Relaxed structures from a DFT study of the aqueous cleavage of the Si-O bond of Si(CH3)2(CH2OC(O)(C(CH3)(=CH2)))-OCH2CH3 by acid hydrolysis with H3O⁺; 3 further explicit waters

They can include metastable forms and fragments. Learned potentials proposed many of the starting structures.

The reactants' complex (9 C, 27 H, 7 O and 1 Si atoms, charge +1, singlet), relaxed in B3LYP-D4 in a continuum of water:
44
pbc="F F F"
C 0.152 2.534 -3.035
C 1.01 1.937 -2.191
C 2.35 1.394 -2.605
C 0.617 1.817 -0.758
O -0.526 1.993 -0.331
O 1.638 1.491 0.017
C 1.453 1.253 1.439
Si 1.315 -0.608 1.791
C 2.912 -1.446 1.352
C 0.78 -0.835 3.55
O 0.072 -1.228 0.844
C 0.133 -1.552 -0.564
C -0.305 -2.985 -0.791
O -2.368 -0.867 1.566
O -2.171 1.67 1.879
O -2.814 1.146 -1.738
O -3.636 -1.156 -0.616
H 0.401 2.649 -4.093
H -0.805 2.932 -2.691
H 2.488 1.501 -3.69
H 3.17 1.924 -2.094
H 2.443 0.329 -2.339
H 2.355 1.661 1.918
H 0.586 1.817 1.806
H 3.715 -1.078 2.012
H 3.208 -1.241 0.312
H 2.831 -2.537 1.482
H -0.198 -0.361 3.728
H 0.701 -1.905 3.8
H 1.513 -0.374 4.233
H 1.158 -1.392 -0.93
H -0.527 -0.849 -1.094
H -0.285 -3.213 -1.869
H -1.332 -3.143 -0.425
H 0.366 -3.688 -0.274
H -1.398 -1.075 1.322
H -2.372 0.147 1.733
H -2.584 1.11 -2.679
H -2.98 2.169 1.689
H -1.552 1.878 1.143
H -1.999 1.465 -1.293
H -3.331 -0.347 -1.113
H -2.913 -1.024 0.697
H -3.27 -1.914 -1.099

The products' complex (9 C, 27 H, 7 O and 1 Si atoms, charge +1, singlet), relaxed in B3LYP-D4 in a continuum of water:
44
pbc="F F F"
C 2.56 0.551 -2.284
C 1.692 -0.429 -1.983
C 2.106 -1.831 -1.629
C 0.236 -0.102 -2.005
O -0.235 1.014 -2.212
O -0.526 -1.164 -1.775
C -1.966 -1.003 -1.658
Si -2.453 -0.825 0.17
C -2.03 -2.39 1.071
C -4.239 -0.333 0.269
O 0.979 0.011 1.205
C 1.27 -0.611 2.492
C 2.695 -1.116 2.501
O 0.459 3.291 -0.92
O -1.48 0.362 0.849
O -1.869 2.949 0.499
O 2.174 2.186 0.838
H 2.219 1.555 -2.543
H 3.637 0.364 -2.277
H 1.727 -2.116 -0.635
H 3.201 -1.916 -1.625
H 1.699 -2.559 -2.349
H -2.396 -1.923 -2.079
H -2.298 -0.153 -2.27
H -0.956 -2.619 0.974
H -2.6 -3.239 0.66
H -2.266 -2.301 2.144
H -4.409 0.639 -0.224
H -4.565 -0.251 1.319
H -4.874 -1.084 -0.229
H 0.543 -1.427 2.594
H 1.087 0.132 3.282
H 2.854 -1.861 1.707
H 3.41 -0.29 2.364
H 2.903 -1.591 3.473
H 1.62 2.675 0.173
H 0.697 4.051 -1.472
H 0.308 2.534 -1.535
H -2.637 3.162 -0.053
H -0.041 0.176 1.065
H -1.082 3.212 -0.037
H -1.676 1.333 0.688
H 3.025 2.023 0.4
H 1.496 0.914 1.056

An intermediate (9 C, 27 H, 7 O and 1 Si atoms, charge +1, singlet), relaxed in B3LYP-D4 in a continuum of water:
44
pbc="F F F"
C -3.431 -1.894 0.195
C -2.856 -1.219 -0.814
C -3.146 -1.478 -2.266
C -1.86 -0.147 -0.538
O -1.277 0.457 -1.44
O -1.637 0.096 0.743
C -0.667 1.1 1.115
Si 1.182 0.637 0.959
C 2.093 0.14 2.513
C 2.148 1.098 -0.569
O 0.875 -1.138 0.38
C 0.357 -2.244 1.171
C 1.345 -3.39 1.205
O 0.599 -1.641 -2.139
O -0.729 3.122 -2.053
O 0.456 4.463 -0.005
O 1.367 2.624 1.631
H -4.159 -2.684 -0.01
H -3.194 -1.683 1.239
H -2.233 -1.78 -2.803
H -3.522 -0.569 -2.763
H -3.896 -2.274 -2.373
H -0.87 2.019 0.549
H -0.884 1.304 2.172
H 2.937 0.823 2.695
H 1.428 0.196 3.39
H 2.495 -0.881 2.449
H 1.591 1.836 -1.165
H 2.376 0.236 -1.209
H 3.1 1.565 -0.269
H -0.601 -2.544 0.726
H 0.157 -1.845 2.173
H 2.295 -3.082 1.668
H 1.55 -3.762 0.189
H 0.922 -4.218 1.795
H 0.829 -1.343 -0.616
H 1.395 -1.453 -2.662
H -0.032 -0.933 -2.367
H -0.871 2.187 -1.789
H -0.161 3.076 -2.838
H 0.049 3.993 -0.779
H 1.157 5.018 -0.381
H 2.27 2.865 1.892
H 1.054 3.347 1

A reactant or product on its own (9 C, 18 H, 3 O and 1 Si atoms, singlet), relaxed in B3LYP-D4 in a continuum of water:
31
pbc="F F F"
C -2.822 1.627 2.125
C -1.505 1.673 1.869
C -0.457 1.87 2.931
C -1.062 1.504 0.45
O -1.809 1.321 -0.501
O 0.264 1.576 0.332
C 0.891 1.291 -0.946
Si 1.55 -0.491 -0.941
C 2.206 -0.87 -2.641
C 2.817 -0.674 0.404
O 0.296 -1.504 -0.526
C -0.817 -1.817 -1.373
C -1.989 -2.277 -0.529
H -3.198 1.737 3.145
H -3.552 1.479 1.325
H 0.143 2.773 2.735
H -0.926 1.968 3.92
H 0.246 1.021 2.957
H 0.182 1.484 -1.764
H 1.723 2.006 -1.035
H 3.015 -0.168 -2.905
H 2.615 -1.893 -2.683
H 1.416 -0.782 -3.403
H 3.205 -1.704 0.442
H 3.665 0.007 0.224
H 2.385 -0.431 1.388
H -1.099 -0.932 -1.969
H -0.515 -2.608 -2.082
H -2.842 -2.538 -1.175
H -2.309 -1.482 0.163
H -1.719 -3.167 0.063

A reactant or product on its own (7 C, 14 H, 3 O and 1 Si atoms, singlet), relaxed in B3LYP-D4 in a continuum of water:
25
pbc="F F F"
C 2.598 1.57 -2.057
C 1.448 0.877 -2.065
C 1.026 -0.026 -3.191
C 0.544 1.015 -0.883
O 0.765 1.725 0.093
O -0.55 0.268 -0.99
C -1.532 0.304 0.083
Si -0.909 -0.339 1.764
C -2.36 -0.991 2.723
C 0.39 -1.637 1.458
O -0.297 0.938 2.655
H 3.296 1.503 -2.895
H 2.869 2.213 -1.216
H 0.882 -1.06 -2.837
H 0.066 0.299 -3.624
H 1.785 -0.03 -3.985
H -1.925 1.33 0.172
H -2.346 -0.338 -0.284
H -3.151 -0.23 2.819
H -2.79 -1.874 2.222
H -2.049 -1.292 3.737
H -0.025 -2.457 0.848
H 1.262 -1.224 0.927
H 0.741 -2.064 2.412
H 0.262 1.521 2.112
